Relaxed structures from a DFT study of these cases:
- a 2-atom Ni cluster on graphene
- a single Ni adatom on graphene
- a 3-atom Ni cluster on graphene
- a 4-atom Ni cluster on graphene
- a 5-atom Ni cluster on graphene
- a 6-atom Ni cluster on graphene

They can include metastable forms and reference structures, such as a clean host or a free molecule. Learned potentials proposed many of the starting structures, and made any amorphous part.

A slab (C50Ni6, net moment 3.9 μB), relaxed in PBEsol:
56
Lattice="12.294 0 0 6.147 10.6469 0 0 0 18.5294" pbc="T T F"
C 3.684 4.971 1.949
C 6.142 4.979 1.928
C 3.688 6.388 1.917
C 6.146 6.393 1.899
C 4.916 7.097 1.893
C 7.377 7.102 1.917
C 14.752 7.093 1.942
C 4.921 8.515 1.898
C 7.379 8.519 1.928
C 6.151 9.226 1.92
C 15.988 9.219 1.923
C 2.459 0 1.998
C 1.232 0.709 1.997
C 3.684 0.711 2.036
C 11.073 0.703 2.002
C 1.232 2.128 2.024
C 3.68 2.131 2.035
C 2.455 2.841 2.016
C 4.9 2.85 2.04
C 4.91 4.266 1.963
C 7.372 4.28 1.982
C 12.295 4.259 2.044
C 14.75 4.259 1.992
C 8.605 4.981 1.994
C 11.067 4.975 2.047
C 13.521 4.967 2.004
C 8.606 6.395 1.957
C 11.064 6.391 2.012
C 13.522 6.386 1.983
C 9.836 7.1 1.986
C 12.294 7.094 2.002
C 9.835 8.518 1.99
C 12.291 8.51 2.018
C 14.755 8.508 1.951
C 8.607 9.228 1.971
C 11.063 9.223 2.025
C 13.523 9.206 2.021
C 6.153 10.644 1.965
C 15.998 10.632 1.982
C 6.133 0.7 2.109
C 8.617 0.689 2.086
C 6.13 2.133 2.098
C 8.616 2.134 2.149
C 11.081 2.122 2.085
C 12.301 2.838 2.056
C 7.367 2.859 2.081
C 9.854 2.851 2.133
C 9.837 4.278 2.074
C 11.056 10.642 2.062
C 13.516 10.629 2.075
Ni 7.915 0.429 3.982
Ni 6.809 2.524 3.986
Ni 9.221 2.462 4.031
Ni 9.075 1.036 5.846
Ni 6.842 1.196 5.901
Ni 7.97 3.131 5.853

A slab (C50Ni6, net moment 4 μB), relaxed in rev-vdW-DF2:
56
Lattice="12.3195 0 0 6.1598 10.669 0 0 0 18.5679" pbc="T T F"
C 6.155 4.988 1.935
C 3.695 6.401 1.929
C 6.159 6.405 1.912
C 4.926 7.112 1.907
C 7.392 7.116 1.933
C 4.93 8.533 1.909
C 7.394 8.537 1.943
C 6.163 9.245 1.931
C 16.021 9.239 1.928
C 2.464 0 2.001
C 1.234 0.711 1.999
C 3.692 0.712 2.031
C 11.096 0.705 1.998
C 1.234 2.133 2.024
C 3.688 2.135 2.028
C 2.461 2.847 2.016
C 4.911 2.854 2.029
C 4.921 4.274 1.964
C 7.387 4.288 1.986
C 12.321 4.268 2.048
C 14.781 4.268 1.997
C 3.692 4.98 1.957
C 8.623 4.99 2
C 13.55 4.978 2.013
C 8.623 6.408 1.971
C 11.087 6.404 2.023
C 13.55 6.399 1.997
C 9.856 7.115 2
C 12.319 7.109 2.014
C 14.783 7.109 1.955
C 9.856 8.536 2.001
C 12.317 8.528 2.026
C 14.786 8.526 1.96
C 8.624 9.247 1.982
C 11.086 9.242 2.029
C 13.551 9.227 2.027
C 6.165 10.666 1.969
C 16.03 10.655 1.979
C 6.145 0.702 2.094
C 8.635 0.693 2.086
C 6.143 2.136 2.085
C 11.104 2.127 2.077
C 12.326 2.845 2.054
C 7.382 2.864 2.086
C 9.874 2.856 2.126
C 9.858 4.286 2.073
C 11.09 4.985 2.051
C 11.08 10.665 2.053
C 13.545 10.654 2.079
C 8.634 2.139 2.15
Ni 7.968 0.4 4.028
Ni 6.817 2.509 4.024
Ni 9.273 2.447 4.065
Ni 9.152 1.007 5.899
Ni 8 3.139 5.891
Ni 6.883 1.178 5.962
